Relaxed point defects in CaZrV2O8 (I-4m2)

Each is one defect in a periodic cell, named by the atoms that it adds and removes. Nearby atoms may have rearranged, and its site needn't be the most stable one. Unless it was free, the lattice is the bulk crystal's, which may come from another functional.

Zr in place of one O atom (Ca6O47V12Zr7, charge +4), loosely relaxed in r2SCAN:
72
Lattice="7.0099 -7.0099 0 3.505 -3.505 9.2147 -3.505 -10.5149 3.0716" pbc="T T T"
Ca 6.58 -6.731 0.067
O 2.063 -3.558 0.842
V 3.342 -6.988 1.557
Zr -0.122 -3.683 1.608
O 7.36 -8.316 1.861
O -0.165 -8.359 1.977
O -0.014 -5.65 2.045
O 3.45 -8.24 2.703
O 3.661 -15.194 2.763
O 3.41 -12.703 2.793
O 3.443 -5.744 2.756
Ca 3.518 -10.456 3.057
V -0.022 -7.044 3.063
O 1.196 -10.241 3.184
O 5.768 -10.493 3.436
O 1.254 -3.519 3.391
Zr -1.615 -12.008 3.455
O 5.697 -7.134 4.008
O 1.453 -14.298 4.103
O 5.65 -13.992 4.118
O 1.371 -7.104 4.052
V 7.042 -10.527 4.603
Zr 3.499 -7.03 4.577
Zr 3.576 -13.971 4.655
V 0.454 -10.513 4.705
O -0.21 -12.079 5.025
O 3.444 -11.865 5.118
O 3.382 -9.127 5.124
O 3.568 -16.131 5.207
O 3.71 -4.864 5.282
O 7.009 -11.792 5.748
O 7.033 -9.289 5.77
O -0.073 -9.414 5.878
V 3.425 -10.506 6.146
Ca 0.009 -7.075 6.103
Ca 6.99 -7.015 6.125
V 3.621 -17.539 6.159
Ca 0.026 -14.036 6.296
O 2.281 -13.988 6.478
O 4.787 -14.004 6.513
O 4.747 -7.131 6.515
O 2.25 -6.938 6.456
O 1.988 -10.622 7.12
O 4.818 -10.489 7.145
O 9.219 -10.515 7.134
O 4.934 -17.577 7.246
V 3.518 -14.018 7.643
Zr 6.904 -10.583 7.61
V 3.47 -7.007 7.627
Zr -0.014 -10.409 7.909
O 7.011 -12.634 8.118
O 7.076 -8.476 8.134
O 7.087 -15.373 8.186
O 0.223 -12.66 8.368
O 3.515 -12.725 8.779
O 3.349 -8.226 8.817
O 3.579 -5.667 8.775
O 3.489 -15.236 8.861
V 7.092 -13.966 9.167
Ca 3.413 -10.48 9.179
V 7.135 -7.206 9.221
V 0.197 -14.044 9.406
O 8.034 -10.575 9.53
O 5.597 -10.499 9.627
O 5.731 -17.504 9.697
O 1.222 -10.315 9.663
O 5.714 -14.023 10.145
O 8.424 -13.904 10.255
Zr 3.681 -13.844 10.574
V 7.003 -17.436 10.847
O 1.503 -14.188 10.795
O 3.477 -16.173 11.416

Zr in place of one O atom (Ca6O47V12Zr7, charge +6), loosely relaxed in r2SCAN:
72
Lattice="7.0099 -7.0099 0 3.505 -3.505 9.2147 -3.505 -10.5149 3.0716" pbc="T T T"
Ca 6.595 -6.8 0.061
O 2.208 -3.428 1.018
V 3.353 -7.044 1.529
Zr -0.051 -3.563 1.603
O 0.449 -1.282 1.841
O 0.003 -8.267 1.939
O 0.014 -5.563 2.073
O 3.353 -8.278 2.697
O 3.49 -5.779 2.708
O 3.742 -15.258 2.76
O 3.485 -12.747 2.769
Ca 3.605 -10.495 3.018
V 0.04 -6.969 3.07
Ca 3.527 -3.561 3.223
O 0.353 -10.482 3.377
O 5.805 -10.328 3.391
Zr -1.389 -11.918 3.456
O 1.273 -3.518 3.454
O 1.512 -14.293 4.038
O 5.661 -7.179 3.951
O 5.694 -13.99 4.092
O 1.398 -7.028 4.11
Zr 3.628 -14.027 4.611
V 7.031 -10.485 4.617
Zr 3.5 -7.016 4.552
O 3.179 -9.206 5.024
O 3.558 -11.86 5.07
V 0.667 -10.462 5.12
O 3.549 -16.145 5.195
O 3.777 -4.899 5.274
O -0.305 -11.833 5.398
O 6.904 -11.759 5.769
O -0.286 -9.317 5.771
O 7.086 -9.269 5.795
V 3.601 -17.549 6.147
V 3.431 -10.524 6.084
Ca 0.03 -6.996 6.126
Ca 6.964 -6.983 6.137
O 2.282 -13.912 6.393
O 4.733 -7.252 6.425
O 4.792 -14.039 6.469
O 2.271 -6.888 6.534
O 1.734 -10.665 6.734
O 9.265 -10.599 7.128
O 4.747 -10.395 7.133
O 4.874 -17.528 7.295
V 3.504 -13.963 7.559
Zr 6.891 -10.631 7.627
V 3.557 -6.971 7.621
Zr -0.161 -10.528 8.002
O 7.007 -15.456 8.202
O 6.9 -12.716 8.154
O 7.029 -8.567 8.167
O 0.21 -12.702 8.367
O 3.536 -12.615 8.653
O 3.449 -15.137 8.829
O 3.439 -8.156 8.837
O 3.839 -5.642 8.789
V 7.033 -14.046 9.195
Ca 3.443 -10.368 9.222
V 7.146 -7.291 9.23
V 0.236 -14.084 9.409
O 8.053 -10.712 9.519
O 5.629 -10.512 9.563
O 1.216 -10.417 9.596
O 5.717 -17.6 9.77
O 8.437 -13.937 10.173
O 5.698 -14.051 10.316
Zr 3.673 -13.702 10.42
O 1.586 -14.139 10.797
V 7.056 -17.505 10.856
O 3.48 -16.312 11.389

Zr in place of one O atom (Ca6O47V12Zr7, charge +3, atomic moments summing to 0.9 μB), loosely relaxed in r2SCAN:
72
Lattice="7.0099 -7.0099 0 3.505 -3.505 9.2147 -3.505 -10.5149 3.0716" pbc="T T T"
Ca 6.622 -6.751 0.062
O 2.021 -3.579 0.898
V 3.362 -6.978 1.553
Zr -0.074 -3.681 1.605
O 7.334 -8.318 1.863
O -0.171 -8.386 1.991
O -0.018 -5.666 2.044
O 3.475 -8.237 2.693
O 3.662 -15.196 2.755
O 3.437 -12.698 2.788
O 3.435 -5.746 2.768
Ca 3.51 -10.455 3.069
V -0.023 -7.063 3.06
O 1.196 -10.246 3.201
Zr -1.593 -12.125 3.402
O 5.769 -10.505 3.429
O 1.261 -3.54 3.417
O 5.692 -7.133 4.013
O 1.493 -14.254 4.14
O 5.651 -14.007 4.118
O 1.372 -7.123 4.052
V 7.032 -10.54 4.603
Zr 3.505 -7.021 4.574
Zr 3.56 -13.97 4.66
V 0.351 -10.474 4.68
O -0.228 -12.052 5.05
O 3.455 -11.862 5.126
O 3.402 -9.117 5.126
O 3.574 -16.136 5.209
O 3.693 -4.853 5.261
O 7.029 -9.285 5.746
O 7 -11.795 5.759
O -0.075 -9.397 5.93
Ca 0.008 -7.068 6.113
Ca 6.989 -7.02 6.138
V 3.617 -17.552 6.157
Ca 0.024 -14.027 6.249
V 3.43 -10.499 6.15
O 2.279 -13.987 6.503
O 4.793 -13.989 6.51
O 4.742 -7.111 6.52
O 2.245 -6.936 6.45
O 9.21 -10.494 7.124
O 4.932 -17.596 7.248
O 2.019 -10.599 7.15
O 4.822 -10.495 7.151
V 3.529 -14.018 7.645
Zr 6.915 -10.547 7.61
V 3.461 -7.011 7.627
Zr -0.014 -10.407 7.898
O 7.034 -12.617 8.137
O 6.992 -8.487 8.092
O 7.089 -15.36 8.205
O 0.208 -12.642 8.331
O 3.514 -15.259 8.833
O 3.517 -12.746 8.801
O 3.344 -8.242 8.802
O 3.548 -5.672 8.775
V 7.105 -13.952 9.182
Ca 3.421 -10.497 9.186
V 7.174 -7.227 9.224
V 0.182 -14.023 9.378
O 8.059 -10.53 9.533
O 5.608 -10.522 9.637
O 5.731 -17.493 9.695
O 1.226 -10.321 9.662
O 5.719 -14.009 10.156
O 8.44 -13.912 10.257
Zr 3.68 -13.91 10.588
O 1.466 -14.171 10.731
V 7.006 -17.436 10.844
O 3.463 -16.09 11.378

Zr in place of one O atom (Ca6O47V12Zr7, charge +5, atomic moments summing to 0.9 μB), loosely relaxed in r2SCAN:
72
Lattice="7.0099 -7.0099 0 3.505 -3.505 9.2147 -3.505 -10.5149 3.0716" pbc="T T T"
O 2.274 -3.48 1.078
V 3.377 -7.049 1.532
Zr -0.057 -3.582 1.591
O 0.025 -8.281 1.925
O 0.437 -1.314 1.887
O -0.019 -5.583 2.055
O 3.704 -15.276 2.729
O 3.41 -8.266 2.736
O 3.464 -5.773 2.691
O 3.508 -12.762 2.757
Ca 3.586 -10.512 3.024
V 0.036 -6.99 3.054
O 0.181 -10.466 3.365
O 5.788 -10.323 3.393
O 1.263 -3.554 3.438
Zr -1.241 -11.915 3.785
O 1.528 -14.276 4.01
O 5.646 -7.13 3.956
O 5.694 -14.031 4.077
O 1.389 -6.994 4.116
Zr 3.627 -14.059 4.599
V 7.025 -10.48 4.604
Zr 3.464 -6.98 4.55
O 2.823 -9.361 4.981
O 3.561 -16.171 5.134
O 3.579 -11.926 5.117
V 0.866 -10.283 5.133
O 3.713 -4.909 5.198
O -0.153 -11.811 5.492
O 6.87 -11.738 5.768
O 7.106 -9.245 5.752
O -0.1 -9.224 5.911
V 3.578 -17.533 6.141
V 3.407 -10.583 6.117
Ca 6.952 -6.979 6.13
Ca 0.042 -6.945 6.146
Ca 0.045 -14.053 6.252
O 2.301 -13.993 6.408
O 4.701 -7.314 6.375
O 4.81 -14.081 6.462
O 2.281 -6.806 6.597
O 1.851 -10.755 6.93
O 9.17 -10.613 7.116
O 4.765 -10.325 7.091
O 4.864 -17.486 7.262
V 3.533 -14.002 7.568
Zr 6.922 -10.613 7.626
V 3.603 -6.941 7.64
Zr -0.138 -10.556 7.922
O 6.993 -8.543 8.131
O 6.901 -12.685 8.169
O 6.987 -15.437 8.288
O 0.072 -12.685 8.277
O 3.558 -12.658 8.658
O 3.489 -15.182 8.834
O 3.442 -8.142 8.845
O 3.98 -5.645 8.803
V 7.011 -14.018 9.228
Ca 3.445 -10.395 9.188
Ca 10.183 -10.391 9.198
V 7.158 -7.274 9.203
V 0.12 -14.062 9.318
O 8.103 -10.639 9.546
O 1.214 -10.462 9.577
O 5.654 -10.529 9.559
O 5.71 -17.599 9.735
O 8.434 -13.91 10.192
O 5.67 -14.012 10.342
O 1.454 -14.013 10.518
Zr 3.602 -13.772 10.457
V 7.043 -17.515 10.822
O 3.449 -16.276 11.416

V in place of one O atom (Ca6O47V13Zr6, charge +1, atomic moments summing to 1.7 μB), loosely relaxed in r2SCAN:
72
Lattice="7.0099 -7.0099 0 3.505 -3.505 9.2147 -3.505 -10.5149 3.0716" pbc="T T T"
Ca 6.805 -6.842 0.109
O 2.072 -3.304 0.971
V 3.421 -7.003 1.535
Zr 0.001 -3.522 1.6
O -0.076 -8.407 2.025
O 7.005 -8.347 2.033
O 0.05 -5.626 2.045
O 3.593 -15.228 2.715
O 3.481 -12.725 2.697
O 3.496 -8.256 2.687
O 3.43 -5.75 2.713
V 0 -7.023 3.044
V 0.129 -14.098 3.077
Ca 3.455 -10.493 3.072
Ca 3.522 -3.525 3.168
O 1.109 -10.465 3.368
O 5.75 -10.516 3.441
O 1.255 -3.502 3.464
O 5.639 -13.967 4.06
O 1.381 -7.067 4.064
O 5.61 -7.015 4.12
O 1.458 -14.03 4.152
Zr 3.531 -13.974 4.612
V -0.026 -10.675 4.65
V 7.001 -10.538 4.621
Zr 3.496 -7.014 4.587
O 3.446 -11.859 5.119
O 3.51 -9.103 5.104
O 3.505 -16.113 5.177
O 3.597 -4.907 5.219
O -0.341 -9.337 5.652
O 7.012 -11.799 5.772
O 7.011 -9.293 5.792
O 0.144 -11.816 5.925
V 3.474 -10.477 6.133
Ca -0.005 -7.086 6.081
Ca 7.013 -7.028 6.148
V 3.506 -17.518 6.182
O 2.267 -14.032 6.516
O 4.779 -13.936 6.464
O 2.236 -7.012 6.477
O 4.759 -7.044 6.601
O 4.86 -10.518 7.148
O 4.871 -17.625 7.222
O 9.179 -10.542 7.179
O 2.096 -10.415 7.152
V 3.536 -13.993 7.632
Zr -0.018 -10.532 7.704
Zr 6.963 -10.535 7.657
V 3.45 -7.003 7.67
O 7.048 -15.421 8.123
O 7.065 -12.657 8.16
O 6.961 -8.454 8.189
O 0.202 -12.691 8.398
O 3.571 -15.261 8.781
O 3.483 -12.741 8.808
O 3.54 -5.666 8.835
O 3.464 -8.216 8.864
V 7.102 -14.039 9.158
Ca 3.465 -10.478 9.187
V 0.125 -14.09 9.373
O 5.758 -17.545 9.601
O 5.682 -10.579 9.588
O 8.159 -10.51 9.562
O 1.247 -10.423 9.588
O 5.732 -14.018 10.192
O 8.45 -14.011 10.211
O 1.468 -14.259 10.6
Zr 3.695 -13.968 10.612
V 7.019 -17.485 10.757
O 3.589 -16.088 11.215
V 1.938 -15.674 12.141

V in place of one O atom (Ca6O47V13Zr6, charge +3, atomic moments summing to 1.8 μB), loosely relaxed in r2SCAN:
72
Lattice="7.0099 -7.0099 0 3.505 -3.505 9.2147 -3.505 -10.5149 3.0716" pbc="T T T"
V 3.577 -3.624 0.011
O 2.115 -3.656 1.03
V 3.456 -6.998 1.535
Zr -0.119 -3.719 1.687
O 7.331 -8.445 1.852
O -0.089 -8.42 2.012
O -0.026 -5.708 2.063
O 3.489 -8.255 2.684
O 3.496 -5.766 2.737
O 3.566 -15.18 2.769
O 3.562 -12.689 2.783
Ca 3.415 -10.46 3.117
V 0.013 -7.099 3.089
Ca 3.52 -3.543 3.13
O 1.067 -10.372 3.285
O 5.719 -10.539 3.474
O 1.22 -3.606 3.462
V -1.612 -12.252 3.712
O 5.7 -7.152 3.965
O 1.444 -14.122 4.059
O 5.679 -14.1 4.136
O 1.398 -7.113 4.098
Zr 3.575 -13.978 4.647
V 6.989 -10.571 4.648
V -0.01 -10.43 4.589
Zr 3.521 -7.021 4.572
O 3.591 -16.185 5.148
O -0.345 -12.035 5.146
O 3.366 -9.119 5.129
O 3.467 -11.879 5.156
O 3.653 -4.85 5.178
O 6.952 -11.816 5.806
O 7.021 -9.303 5.775
O -0.038 -9.403 5.96
V 3.613 -17.597 6.097
Ca 7.014 -7.05 6.071
V 3.438 -10.495 6.165
Ca 0.054 -7.078 6.17
O 4.777 -7.182 6.441
O 2.286 -14.028 6.465
O 4.798 -14.045 6.509
O 2.301 -6.825 6.535
O 9.152 -10.479 7.106
O 4.918 -17.601 7.197
O 2.057 -10.569 7.194
O 4.841 -10.449 7.154
V 3.526 -14.047 7.635
V 3.582 -6.941 7.629
Zr 6.959 -10.548 7.656
Zr 0.004 -10.425 7.868
O 0.026 -12.585 8.139
O 7.043 -8.409 8.132
O 7.01 -12.614 8.195
O 7.092 -15.352 8.258
O 3.927 -5.545 8.642
O 3.551 -12.758 8.762
O 3.498 -15.279 8.854
O 3.414 -8.128 8.865
Ca 10.325 -10.327 9.145
V 0.063 -13.954 9.222
V 7.06 -13.954 9.24
Ca 3.477 -10.472 9.189
O 5.708 -10.484 9.594
O 8.195 -10.517 9.557
O 5.735 -17.41 9.695
O 1.246 -10.437 9.656
O 5.658 -14.017 10.216
O 1.409 -13.865 10.327
O 8.428 -13.889 10.282
Zr 3.565 -13.961 10.577
V 7.021 -17.428 10.835
O 3.265 -16.044 11.507

V in place of one O atom (Ca6O47V13Zr6, charge +5, atomic moments summing to 1.7 μB), loosely relaxed in r2SCAN:
72
Lattice="7.0099 -7.0099 0 3.505 -3.505 9.2147 -3.505 -10.5149 3.0716" pbc="T T T"
Ca 0.024 -0.025 0.01
V 3.46 -3.504 0.058
O 2.101 -3.545 1.133
Zr -0.08 -3.604 1.322
V 3.5 -7.072 1.614
O 0.076 -5.622 1.99
O 6.987 -8.498 2.09
O 0.052 -8.395 2.056
O 3.121 -12.786 2.346
O 3.49 -15.257 2.659
O 3.424 -8.348 2.739
O 3.427 -5.84 2.775
V -0.036 -6.986 3.034
Ca 3.489 -10.614 3.072
V 6.873 -7.115 3.067
Ca 3.651 -3.676 3.062
O 5.876 -10.706 3.3
O -1.237 -10.196 3.495
O 1.198 -10.802 3.663
O 1.54 -3.365 3.912
O 5.556 -13.946 4.016
O 5.511 -6.956 4.024
O 1.363 -14.017 4.106
O 1.298 -6.938 4.098
Zr 3.521 -14.082 4.646
V 6.942 -10.475 4.575
Zr 3.378 -7.11 4.608
V -0.084 -10.453 4.678
O 3.678 -11.977 5.051
O 3.539 -9.25 5.098
O 3.635 -16.235 5.204
O 7.116 -8.821 5.189
O 3.543 -5.008 5.207
O 0.324 -9.155 5.707
O 6.934 -11.51 5.888
Ca 6.954 -13.847 6.09
V 3.671 -10.604 6.104
V 3.565 -3.623 6.18
O -0.725 -11.36 6.251
Ca 6.818 -6.854 6.309
O 4.655 -7.182 6.447
O 2.315 -14.066 6.485
O 4.779 -14.057 6.511
O 2.153 -7.051 6.484
O 5.013 -10.417 7.143
O 9.147 -10.421 7.119
O 2.292 -10.675 7.164
V 3.419 -7.058 7.607
V 3.543 -14.033 7.687
V -1.607 -12.148 7.673
Zr 0.46 -10.102 7.695
Zr 7.053 -10.487 7.897
O 0.151 -12.76 8.138
O 7.054 -8.34 8.145
O 6.925 -15.257 8.153
O 6.978 -12.555 8.235
O 3.339 -8.318 8.775
O 3.509 -5.803 8.781
O 3.609 -15.268 8.869
O 3.495 -12.786 8.851
O 5.751 -17.794 9.021
Ca 3.568 -10.56 9.231
V 6.933 -13.916 9.254
O 5.792 -10.486 9.621
O 1.224 -10.384 9.648
O 8.297 -10.52 9.681
O 8.331 -13.977 10.214
O 1.414 -14.112 10.28
O 5.592 -13.924 10.315
V 6.825 -17.632 10.62
Zr 3.512 -13.976 10.757
O 3.377 -16.113 11.373

V in place of one O atom (Ca6O47V13Zr6, charge +7), loosely relaxed in r2SCAN:
72
Lattice="7.0099 -7.0099 0 3.505 -3.505 9.2147 -3.505 -10.5149 3.0716" pbc="T T T"
O 2.09 -3.201 0.812
V 3.429 -7.035 1.524
Zr -0.092 -3.84 1.667
O 0.087 -8.52 2.095
O 0.05 -5.761 2.058
O 3.463 -12.621 2.743
O 3.326 -8.253 2.717
O 3.568 -5.758 2.666
O 3.629 -15.086 2.796
V 0.041 -7.143 3.124
Ca 3.545 -10.422 3.158
Ca 3.53 -3.559 3.204
O 1.235 -3.425 3.31
O -0.485 -10.817 3.445
O 5.786 -10.597 3.449
O 5.743 -7.26 3.91
O 1.409 -13.997 4.042
O 5.677 -14.072 4.113
O 1.396 -7.028 4.143
Zr 3.475 -7.051 4.527
Zr 3.588 -13.825 4.617
O -2.579 -11.375 4.581
V 7.072 -10.53 4.615
O 3.428 -11.793 5.124
O 3.518 -9.078 5.142
O 3.333 -16.01 5.189
V -0.773 -10.609 5.226
O 3.596 -4.94 5.173
O 0.042 -9.278 5.709
O 7.114 -11.79 5.756
O 7.04 -9.292 5.765
V 3.553 -17.449 5.994
O 0.056 -11.773 6.059
Ca 7.016 -14.023 6.177
V 3.51 -10.449 6.172
V 3.638 -3.649 6.27
O 2.261 -13.918 6.433
O 4.768 -13.942 6.459
O 2.259 -7.059 6.526
O 4.792 -7.079 6.501
O 5.031 -17.382 6.899
O 9.184 -10.579 7.114
O 4.922 -10.537 7.123
O 2.175 -10.426 7.268
V 3.498 -13.986 7.575
V 3.521 -7.071 7.603
Zr 6.969 -10.648 7.65
Zr 0.238 -10.508 7.949
O 7.052 -15.422 8.245
O 6.911 -12.717 8.214
O 7.201 -8.493 8.21
O 0.298 -12.739 8.454
O 3.512 -15.253 8.752
O 3.484 -12.752 8.802
O 3.609 -5.612 8.756
O 3.554 -8.216 8.87
Ca 3.568 -17.562 9.08
Ca 3.552 -10.514 9.214
V 7.131 -7.138 9.163
V 7.042 -14.046 9.263
O 5.742 -10.42 9.535
O 5.82 -17.535 9.605
O 8.177 -10.775 9.587
O 1.341 -10.392 9.734
O 8.456 -13.951 10.227
O 5.687 -14.092 10.398
Zr 3.687 -13.92 10.469
O 1.464 -14.377 10.676
V 7.034 -17.383 10.824
O 3.295 -16.223 11.177
V 1.775 -15.621 12.142
Ca 6.635 -20.64 12.231

V in place of one O atom (Ca6O47V13Zr6, charge +2, atomic moments summing to 2.6 μB), loosely relaxed in r2SCAN:
72
Lattice="7.0099 -7.0099 0 3.505 -3.505 9.2147 -3.505 -10.5149 3.0716" pbc="T T T"
V 3.569 -3.602 0.018
O 2.098 -3.641 1.046
V 3.456 -6.999 1.536
Zr -0.083 -3.692 1.651
O 7.306 -8.435 1.888
O -0.108 -8.416 2.021
O -0.027 -5.697 2.063
O 3.488 -8.26 2.68
O 3.486 -5.773 2.742
O 3.564 -15.2 2.751
O 3.547 -12.702 2.773
Ca 3.434 -10.47 3.102
V -0.002 -7.087 3.086
Ca 3.524 -3.552 3.126
O 1.118 -10.36 3.269
O 5.73 -10.535 3.459
O 1.231 -3.602 3.469
V -1.585 -12.201 3.747
O 5.685 -7.142 3.972
O 1.445 -14.152 4.071
O 5.662 -14.077 4.133
O 1.387 -7.112 4.095
Zr 3.553 -13.999 4.644
V 6.989 -10.565 4.637
V 0.07 -10.456 4.607
Zr 3.513 -7.022 4.584
O 3.577 -16.176 5.144
O 3.374 -9.129 5.121
O -0.188 -12.034 5.199
O 3.473 -11.887 5.15
O 3.637 -4.853 5.173
O 6.95 -11.808 5.8
O 7.015 -9.295 5.768
O -0.076 -9.383 5.953
V 3.603 -17.587 6.105
Ca 7.003 -7.042 6.094
V 3.439 -10.503 6.157
Ca 0.047 -7.072 6.164
O 4.768 -7.176 6.431
O 2.284 -14.028 6.482
O 4.794 -14.041 6.516
O 2.295 -6.837 6.525
O 9.141 -10.472 7.115
O 4.905 -17.592 7.216
O 2.053 -10.568 7.179
O 4.838 -10.457 7.153
V 3.578 -6.951 7.635
V 3.527 -14.04 7.651
Zr 6.963 -10.522 7.655
Zr -0.013 -10.424 7.835
O 0.018 -12.587 8.144
O 7.009 -8.402 8.132
O 7.013 -12.602 8.188
O 7.094 -15.351 8.253
O 3.887 -5.585 8.656
O 3.545 -12.754 8.776
O 3.502 -15.28 8.855
O 3.413 -8.155 8.864
Ca 10.346 -10.36 9.148
V 0.052 -13.958 9.22
V 7.064 -13.948 9.231
Ca 3.472 -10.476 9.192
O 5.706 -10.49 9.597
O 8.199 -10.507 9.563
O 1.239 -10.439 9.641
O 5.732 -17.417 9.684
O 5.663 -14.013 10.201
O 1.399 -13.879 10.312
O 8.436 -13.889 10.268
Zr 3.56 -13.98 10.613
V 7.015 -17.442 10.823
O 3.299 -16.053 11.473

V in place of one O atom (Ca6O47V13Zr6, charge +4, atomic moments summing to 1 μB), loosely relaxed in r2SCAN:
72
Lattice="7.0099 -7.0099 0 3.505 -3.505 9.2147 -3.505 -10.5149 3.0716" pbc="T T T"
V 3.581 -3.619 0.011
O 2.093 -3.63 1.025
V 3.441 -6.992 1.536
Zr -0.146 -3.75 1.733
O 0.35 -1.441 1.827
O -0.096 -8.432 2.011
O -0.028 -5.724 2.06
O 3.487 -8.246 2.687
O 3.488 -5.756 2.733
O 3.567 -15.169 2.786
O 3.566 -12.68 2.795
Ca 3.415 -10.45 3.121
V 0.016 -7.113 3.091
Ca 3.51 -3.537 3.146
O 1.048 -10.345 3.29
O 5.712 -10.544 3.497
O 1.211 -3.606 3.475
V -1.673 -12.292 3.632
O 5.716 -7.159 3.954
O 1.439 -14.123 4.055
O 5.689 -14.112 4.143
O 1.401 -7.118 4.095
Zr 3.587 -13.967 4.65
V 0.012 -10.435 4.616
Zr 3.525 -7.02 4.557
V 6.988 -10.567 4.671
O 3.624 -16.198 5.148
O -0.339 -12.038 5.067
O 3.362 -9.116 5.128
O 3.458 -11.874 5.158
O 3.671 -4.851 5.192
O 6.949 -11.816 5.82
O 7.024 -9.302 5.8
O -0.019 -9.403 5.952
V 3.633 -17.607 6.095
Ca 7.02 -7.048 6.057
V 3.434 -10.49 6.166
Ca 0.054 -7.068 6.175
O 2.284 -14.033 6.449
O 4.78 -7.203 6.441
O 4.8 -14.047 6.504
O 2.303 -6.841 6.525
O 9.161 -10.486 7.102
O 4.94 -17.612 7.192
O 2.041 -10.565 7.187
O 4.834 -10.445 7.157
V 3.522 -14.048 7.619
V 3.58 -6.957 7.61
Zr 6.944 -10.56 7.663
Zr 0.012 -10.431 7.909
O 7.049 -8.399 8.149
O 0.04 -12.589 8.151
O 7.01 -12.622 8.2
O 7.097 -15.356 8.256
O 3.947 -5.509 8.601
O 3.555 -12.754 8.747
O 3.497 -15.277 8.841
O 3.414 -8.111 8.863
V 0.08 -13.957 9.239
V 7.067 -13.96 9.243
Ca 3.47 -10.468 9.184
Ca 10.28 -10.302 9.152
O 8.171 -10.518 9.549
O 5.695 -10.482 9.594
O 5.734 -17.407 9.711
O 1.249 -10.435 9.672
O 5.665 -14.025 10.221
O 8.43 -13.886 10.292
O 1.424 -13.864 10.365
Zr 3.586 -13.941 10.523
V 7.022 -17.42 10.85
O 3.242 -16.038 11.505

V in place of one O atom (Ca6O47V13Zr6, charge +6, atomic moments summing to 0.9 μB), loosely relaxed in r2SCAN:
72
Lattice="7.0099 -7.0099 0 3.505 -3.505 9.2147 -3.505 -10.5149 3.0716" pbc="T T T"
O 2.113 -3.244 0.863
V 3.439 -7.032 1.525
Zr -0.054 -3.808 1.632
O 0.083 -8.517 2.089
O 0.053 -5.744 2.052
O 3.472 -12.634 2.74
O 3.34 -8.255 2.712
O 3.567 -5.764 2.679
O 3.608 -15.111 2.791
Ca 3.556 -10.429 3.147
V 0.041 -7.132 3.109
Ca 3.536 -3.562 3.187
O 1.253 -3.469 3.341
O 5.803 -10.544 3.413
O -0.489 -10.815 3.458
O 5.73 -7.25 3.925
O 5.674 -14.063 4.098
O 1.417 -14.016 4.05
O 1.397 -7.027 4.129
Zr 3.483 -7.037 4.54
Zr 3.58 -13.84 4.612
V 7.066 -10.528 4.609
O -2.615 -11.4 4.667
O 3.441 -11.794 5.118
O 3.517 -9.082 5.136
O 3.348 -15.998 5.198
V -0.801 -10.62 5.223
O 3.596 -4.934 5.17
O -0.001 -9.278 5.711
O 7.075 -11.786 5.757
O 7.059 -9.284 5.752
V 3.558 -17.432 6.025
O 0.042 -11.774 6.062
Ca 7.023 -14.021 6.171
V 3.509 -10.448 6.169
V 3.625 -3.629 6.266
O 2.265 -13.905 6.436
O 4.772 -13.939 6.453
O 2.263 -7.056 6.506
O 4.798 -7.076 6.522
O 5.027 -17.366 6.944
O 9.168 -10.562 7.118
O 4.92 -10.524 7.122
O 2.168 -10.431 7.258
V 3.506 -13.982 7.575
V 3.512 -7.073 7.612
Zr 6.982 -10.631 7.651
Zr 0.221 -10.513 7.942
O 7.048 -15.418 8.243
O 6.921 -12.708 8.215
O 7.161 -8.488 8.205
O 0.277 -12.718 8.438
O 3.514 -15.258 8.735
O 3.594 -5.649 8.74
O 3.488 -12.755 8.803
O 3.54 -8.241 8.865
Ca 3.565 -17.559 9.101
Ca 3.552 -10.519 9.213
V 7.036 -14.043 9.263
O 5.745 -10.434 9.541
O 5.82 -17.534 9.607
O 8.192 -10.741 9.589
O 1.339 -10.406 9.731
O 8.455 -13.965 10.218
O 5.675 -14.085 10.392
Zr 3.653 -13.942 10.477
O 1.436 -14.323 10.618
V 7.035 -17.401 10.824
O 3.381 -16.211 11.173
V 1.8 -15.648 12.138
Ca 6.692 -20.698 12.237
V 3.627 -17.644 12.237

V in place of one Ca atom (Ca5O48V13Zr6, charge +3), loosely relaxed in r2SCAN:
72
Lattice="7.0099 -7.0099 0 3.505 -3.505 9.2147 -3.505 -10.5149 3.0716" pbc="T T T"
O 5.265 -7.031 0.617
O 2.108 -3.492 1.009
V 3.727 -7.053 1.57
Zr -0.001 -3.576 1.634
O -0.017 -8.433 2.034
O 0.008 -5.667 2.033
O 6.996 -8.455 2.064
O 3.497 -13.068 2.715
O 3.537 -8.323 2.652
O 3.529 -5.815 2.711
V 6.979 -7.023 3.016
Ca 3.381 -10.643 3.064
V -0.014 -7.068 3.065
Ca 3.483 -3.523 3.073
O 0.918 -10.553 3.425
O 5.694 -10.566 3.457
O 1.22 -3.565 3.45
O -1.823 -10.53 3.617
O 5.607 -7.015 4.046
O 1.381 -14.075 4.084
O 5.601 -14.096 4.063
O 1.376 -7.054 4.086
V -0.325 -10.547 4.607
V 6.964 -10.539 4.596
Zr 3.479 -7.016 4.609
Zr 3.482 -13.994 4.703
O 3.48 -16.154 5.017
O 3.436 -11.881 5.11
O 3.435 -9.12 5.103
O 3.465 -4.87 5.15
O -0.122 -9.291 5.719
O -0.121 -11.767 5.77
O 6.988 -11.775 5.784
O 7.015 -9.276 5.756
V 3.448 -10.486 6.132
Ca -0.004 -7.03 6.13
Ca 7.004 -7.006 6.115
V 3.509 -3.507 6.182
O 2.238 -14.002 6.523
O 4.748 -13.989 6.49
O 2.253 -6.934 6.544
O 4.734 -6.938 6.496
O 4.842 -17.503 7.123
O 2.081 -10.479 7.16
O 4.85 -10.474 7.153
O 9.179 -10.543 7.334
Zr 6.953 -10.51 7.562
V 3.508 -13.98 7.669
Zr -0.031 -10.505 7.653
V 3.51 -6.754 7.656
O 7.034 -15.413 8.173
O -0.029 -12.648 8.237
O 7.062 -12.627 8.215
O 7.044 -8.418 8.184
O 3.503 -5.272 8.67
O 3.531 -15.25 8.814
O 3.539 -12.723 8.826
O 3.518 -7.988 8.842
V 7.052 -14.029 9.201
V 10.441 -10.496 9.156
Ca 3.604 -10.412 9.211
V 7.004 -7.026 9.203
O 5.785 -17.557 9.557
O 1.28 -10.572 9.603
O 6.039 -10.523 9.555
O 5.654 -14.062 10.241
O 1.408 -14.046 10.239
O 8.417 -14.029 10.23
Zr 3.576 -14.037 10.63
V 7.025 -17.763 10.696
O 3.467 -16.152 11.252
O 7.003 -19.29 11.652
